Relaxed structures: P42/mnm IrO2(100) on R3m BaTiO3(11-20)

3 cells of IrO2(100) on 2 of BaTiO3(11-20), with [01-1] along [1-102]; the film is strained by +3.6% and +3.3% in the plane and −4.9% along its normal. The learned potential PET-MAD placed the film on the substrate, for up to three pairs of terminations. DFT then relaxed up to 6 Å on each side of the interface, with the rest of the substrate held and the rest of the film rigid, and the same atoms of each slab alone.

The interface (14 Ba, 18 Ir, 78 O and 14 Ti atoms), relaxed in r2SCAN+rVV10:
124
Lattice="0.0153 5.6645 0 -8.0031 0 0 0 0 46.08" pbc="T T F"
O -6.028 4.232 6.697
O -2.026 4.232 6.697
Ba -4.006 5.642 7.729
Ba -0.004 5.642 7.729
O -4.043 2.667 7.873
O -0.041 2.667 7.873
Ti -5.999 3.031 7.952
Ti -1.997 3.031 7.952
O -6.046 1.244 9.213
O -2.044 1.244 9.213
O -6.033 4.158 9.364
O -2.031 4.158 9.364
Ti -5.945 0.079 10.671
Ti -1.943 0.079 10.671
Ba -3.997 2.823 10.727
Ba 0.005 2.823 10.727
O -4.062 5.612 10.675
O -0.061 5.612 10.675
O -6.042 1.338 12.092
O -2.04 1.338 12.092
O -6.034 4.17 12.127
O -2.033 4.17 12.127
O -4.062 2.771 13.523
O -0.06 2.771 13.523
Ti -5.956 2.886 13.523
Ti -1.955 2.886 13.523
Ba -3.989 5.661 13.523
Ba 0.013 5.661 13.523
O -6.034 4.17 14.919
O -2.033 4.17 14.919
O -6.042 1.338 14.954
O -2.04 1.338 14.954
Ti -5.964 0.054 16.35
Ti -1.962 0.054 16.35
Ba -3.997 2.829 16.35
Ba 0.005 2.829 16.35
O -4.054 5.604 16.35
O -0.053 5.604 16.35
O -6.042 1.338 17.746
O -2.04 1.338 17.746
O -6.034 4.17 17.781
O -2.033 4.17 17.781
O -4.062 2.771 19.177
O -0.06 2.771 19.177
Ti -5.956 2.886 19.177
Ti -1.955 2.886 19.177
Ba -3.989 5.661 19.177
Ba 0.013 5.661 19.177
O -6.032 4.166 20.544
O -6.04 1.34 20.626
O -2.043 1.343 20.622
O -2.032 4.171 20.594
Ti -1.956 0.051 21.972
Ba -7.959 2.815 22.003
Ba -4.027 2.827 21.961
O -4.035 5.609 22.021
O -0.088 5.607 21.983
Ti -5.94 0.043 22.064
O -2.018 1.335 23.447
O -6.08 4.188 23.359
O -6.083 1.28 23.452
O -1.988 4.228 23.538
O -4.151 2.704 24.516
Ti -1.922 2.819 24.723
Ba -7.979 5.63 24.798
O -0.051 2.682 24.866
Ti -5.883 2.944 24.865
Ba -3.926 5.621 24.881
O -5.89 4.619 25.927
O -2.588 3.307 26.34
O -2.554 0.667 26.829
O -5.505 2.337 26.772
O -0.176 4.32 27.067
Ir -3.55 2.211 27.67
Ir -6.345 4.009 27.723
Ir -0.953 0.272 27.918
O -4.476 3.818 28.471
O -7.094 0.045 28.581
O -1.77 1.958 28.594
O -4.463 0.982 28.981
O -1.847 4.678 29.024
O -7.115 2.891 29.129
Ir -3.647 4.998 29.837
Ir -6.27 1.23 29.873
Ir -0.956 3.11 29.913
O -0.105 1.473 30.725
O -2.797 3.369 30.706
O -5.435 5.256 30.689
O -2.794 0.53 31.159
O -5.437 2.434 31.176
O -0.105 4.321 31.189
Ir -0.965 0.282 32.011
Ir -3.627 2.171 32.008
Ir -6.283 4.065 32.009
O -7.141 0.033 32.835
O -1.8 1.922 32.835
O -4.463 3.81 32.835
O -4.472 0.979 33.31
O -7.134 2.867 33.31
O -1.794 4.755 33.31
Ir -6.298 1.229 34.136
Ir -0.957 3.117 34.136
Ir -3.62 5.005 34.136
O -0.111 1.49 34.994
O -2.773 3.378 34.994
O -5.436 5.266 34.994
O -2.777 0.552 35.411
O -5.44 2.441 35.411
O -0.099 4.329 35.411
Ir -0.968 0.283 36.273
Ir -3.631 2.171 36.273
Ir -6.293 4.059 36.273
O -1.846 1.866 37.183
O -4.508 3.754 37.183
O -7.171 5.642 37.183
O -4.473 0.986 37.559
O -7.135 2.874 37.559
O -1.795 4.763 37.559
Ir -6.326 1.193 38.384
Ir -0.985 3.081 38.384
Ir -3.648 4.969 38.384
O -7.976 1.687 39.349
O -2.635 3.575 39.349
O -5.298 5.463 39.349

The strained slab of P42/mnm IrO2(100) alone (18 Ir and 36 O atoms), relaxed in r2SCAN+rVV10:
54
Lattice="0.0153 5.6645 0 -8.0031 0 0 0 0 25.6" pbc="T T F"
O -2.698 0.663 6.592
O -5.361 2.551 6.592
O -0.02 4.439 6.592
Ir -0.979 0.264 7.499
Ir -3.642 2.152 7.499
Ir -6.304 4.04 7.499
O -7.127 0.058 8.297
O -1.786 1.946 8.297
O -4.449 3.834 8.297
O -4.498 0.944 8.726
O -7.16 2.832 8.726
O -1.82 4.72 8.726
Ir -6.297 1.232 9.608
Ir -0.956 3.12 9.608
Ir -3.619 5.008 9.608
O -0.108 1.498 10.451
O -2.771 3.387 10.451
O -5.433 5.275 10.451
O -2.774 0.56 10.894
O -5.436 2.448 10.894
O -0.096 4.336 10.894
Ir -0.958 0.298 11.741
Ir -3.62 2.186 11.741
Ir -6.283 4.074 11.741
O -7.137 0.047 12.566
O -1.796 1.935 12.566
O -4.459 3.823 12.566
O -4.467 0.992 13.042
O -7.13 2.88 13.042
O -1.79 4.769 13.042
Ir -6.293 1.243 13.867
Ir -0.953 3.131 13.867
Ir -3.615 5.019 13.867
O -0.106 1.504 14.726
O -2.769 3.392 14.726
O -5.431 5.28 14.726
O -2.773 0.566 15.142
O -5.436 2.454 15.142
O -0.095 4.342 15.142
Ir -0.964 0.296 16.005
Ir -3.626 2.185 16.005
Ir -6.289 4.073 16.005
O -1.841 1.88 16.914
O -4.504 3.768 16.914
O -7.167 5.656 16.914
O -4.468 1 17.29
O -7.131 2.888 17.29
O -1.79 4.776 17.29
Ir -6.322 1.206 18.116
Ir -0.981 3.095 18.116
Ir -3.644 4.983 18.116
O -7.972 1.7 19.08
O -2.631 3.588 19.08
O -5.294 5.477 19.08
